Relaxed structures: P-3m1 BaMg2P2(0001) on P-3m1 Pr2O3(0001)

3 cells of BaMg2P2(0001) on 4 of Pr2O3(0001), with [01-10] along [11-20]; the film is strained by +3.0% and +3.0% in the plane and −1.6% along its normal. The learned potential PET-MAD placed the film on the substrate, for up to three pairs of terminations. DFT then relaxed up to 6 Å on each side of the interface, with the rest of the substrate held and the rest of the film rigid, and the same atoms of each slab alone.

The interface (9 Ba, 18 Mg, 36 O, 18 P and 24 Pr atoms), relaxed in r2SCAN+rVV10:
105
Lattice="7.7636 0 0 -3.8818 6.7234 0 0 0 53.76" pbc="T T F"
O -0.001 2.239 7.353
O 3.881 2.239 7.353
O -1.942 5.6 7.353
O 1.94 5.6 7.353
Pr 1.939 1.116 8.009
Pr 5.821 1.116 8.009
Pr -0.002 4.478 8.009
Pr 3.88 4.478 8.009
O 0.003 0.006 9.563
O 3.885 0.006 9.563
O -1.938 3.368 9.563
O 1.944 3.368 9.563
Pr -0.002 2.24 11.077
Pr 3.88 2.24 11.077
Pr -1.943 5.601 11.077
Pr 1.939 5.601 11.077
O 1.943 1.121 11.76
O 5.825 1.121 11.76
O 0.002 4.483 11.76
O 3.884 4.483 11.76
O 0 2.241 13.551
O 3.882 2.241 13.551
O -1.941 5.603 13.551
O 1.941 5.603 13.551
Pr 1.941 1.121 14.2
Pr 5.823 1.121 14.2
Pr 0 4.482 14.2
Pr 3.882 4.482 14.2
O 0 0 15.688
O 3.882 0 15.688
O -1.941 3.362 15.688
O 1.941 3.362 15.688
Pr 0 2.241 17.175
Pr 3.882 2.241 17.175
Pr -1.941 5.603 17.175
Pr 1.941 5.603 17.175
O 1.941 1.121 17.824
O 5.823 1.121 17.824
O 0 4.482 17.824
O 3.882 4.482 17.824
O 3.882 2.241 19.488
O -0.017 2.259 19.686
O -1.917 5.608 19.686
O 1.934 5.579 19.686
Pr 5.758 1.132 20.253
Pr 1.983 1.17 20.253
Pr 3.904 4.421 20.253
Pr 0 4.482 20.337
O 3.71 0.341 21.793
O 5.613 3.042 21.794
O 2.323 3.338 21.793
O -3.88 6.72 21.973
O 0.001 4.482 22.763
Pr -0.234 2.216 23.286
Pr 3.882 2.239 23.342
Pr 2.082 5.41 23.285
Pr -1.847 5.818 23.284
O 5.722 0.887 24.125
O 1.792 1.323 24.125
O 4.134 4.507 24.126
Mg 5.36 0.349 26.012
Mg 1.509 1.904 26.013
P 0.002 4.474 26.029
Mg 4.783 4.458 26.013
P 3.883 2.236 26.919
P 3.884 6.718 26.979
Ba -1.255 2.286 28.809
Ba 2.528 4.482 28.808
Ba -1.266 6.66 28.808
P 1.296 2.235 30.866
P 5.178 4.476 30.866
P 1.297 6.717 30.866
Mg 3.883 2.234 31.615
Mg 0.002 4.475 31.615
Mg 3.883 6.716 31.615
Mg 1.294 2.234 33.462
Mg 5.175 4.475 33.462
Mg 1.294 6.716 33.462
P 3.882 2.234 34.212
P 0 4.475 34.212
P 3.882 6.716 34.212
Ba 6.471 2.234 36.271
Ba 2.589 4.476 36.271
Ba -1.293 6.717 36.271
P 1.296 2.235 38.327
P 5.178 4.476 38.327
P 1.297 6.717 38.327
Mg 3.883 2.234 39.076
Mg 0.002 4.475 39.076
Mg 3.883 6.716 39.076
Mg 1.294 2.234 40.923
Mg 5.175 4.475 40.923
Mg 1.294 6.716 40.923
P 3.882 2.234 41.673
P 0 4.475 41.673
P 3.882 6.716 41.673
Ba 6.468 2.235 43.71
Ba 2.587 4.476 43.71
Ba -1.295 6.717 43.71
P 1.29 2.232 45.838
P 5.172 4.473 45.838
P 1.29 6.714 45.838
Mg 3.876 2.232 46.347
Mg -0.006 4.474 46.347
Mg 3.876 6.715 46.347

The strained slab of P-3m1 BaMg2P2(0001) alone (9 Ba, 18 Mg and 18 P atoms), relaxed in r2SCAN+rVV10:
45
Lattice="7.7636 0 0 -3.8818 6.7234 0 0 0 33.6" pbc="T T F"
Mg 1.297 2.231 6.685
Mg 5.179 4.472 6.685
Mg 1.297 6.713 6.685
P 3.885 2.231 7.217
P 0.003 4.472 7.217
P 3.885 6.713 7.217
Ba 6.473 2.23 9.34
Ba 2.591 4.471 9.34
Ba -1.291 6.713 9.34
P 1.298 2.231 11.394
P 5.18 4.472 11.394
P 1.298 6.713 11.394
Mg 3.885 2.23 12.143
Mg 0.003 4.471 12.143
Mg 3.885 6.712 12.143
Mg 1.295 2.23 13.99
Mg 5.177 4.471 13.99
Mg 1.295 6.712 13.99
P 3.884 2.23 14.74
P 0.002 4.471 14.74
P 3.884 6.712 14.74
Ba 6.472 2.231 16.799
Ba 2.59 4.472 16.799
Ba -1.291 6.713 16.799
P 1.298 2.231 18.855
P 5.18 4.472 18.855
P 1.298 6.713 18.855
Mg 3.885 2.23 19.605
Mg 0.003 4.471 19.605
Mg 3.885 6.712 19.605
Mg 1.295 2.23 21.451
Mg 5.177 4.471 21.451
Mg 1.295 6.712 21.451
P 3.884 2.23 22.201
P 0.002 4.471 22.201
P 3.884 6.712 22.201
Ba 6.47 2.231 24.238
Ba 2.588 4.472 24.238
Ba -1.294 6.713 24.238
P 1.291 2.228 26.366
P 5.173 4.469 26.366
P 1.291 6.71 26.366
Mg 3.877 2.229 26.875
Mg -0.004 4.47 26.875
Mg 3.877 6.711 26.875
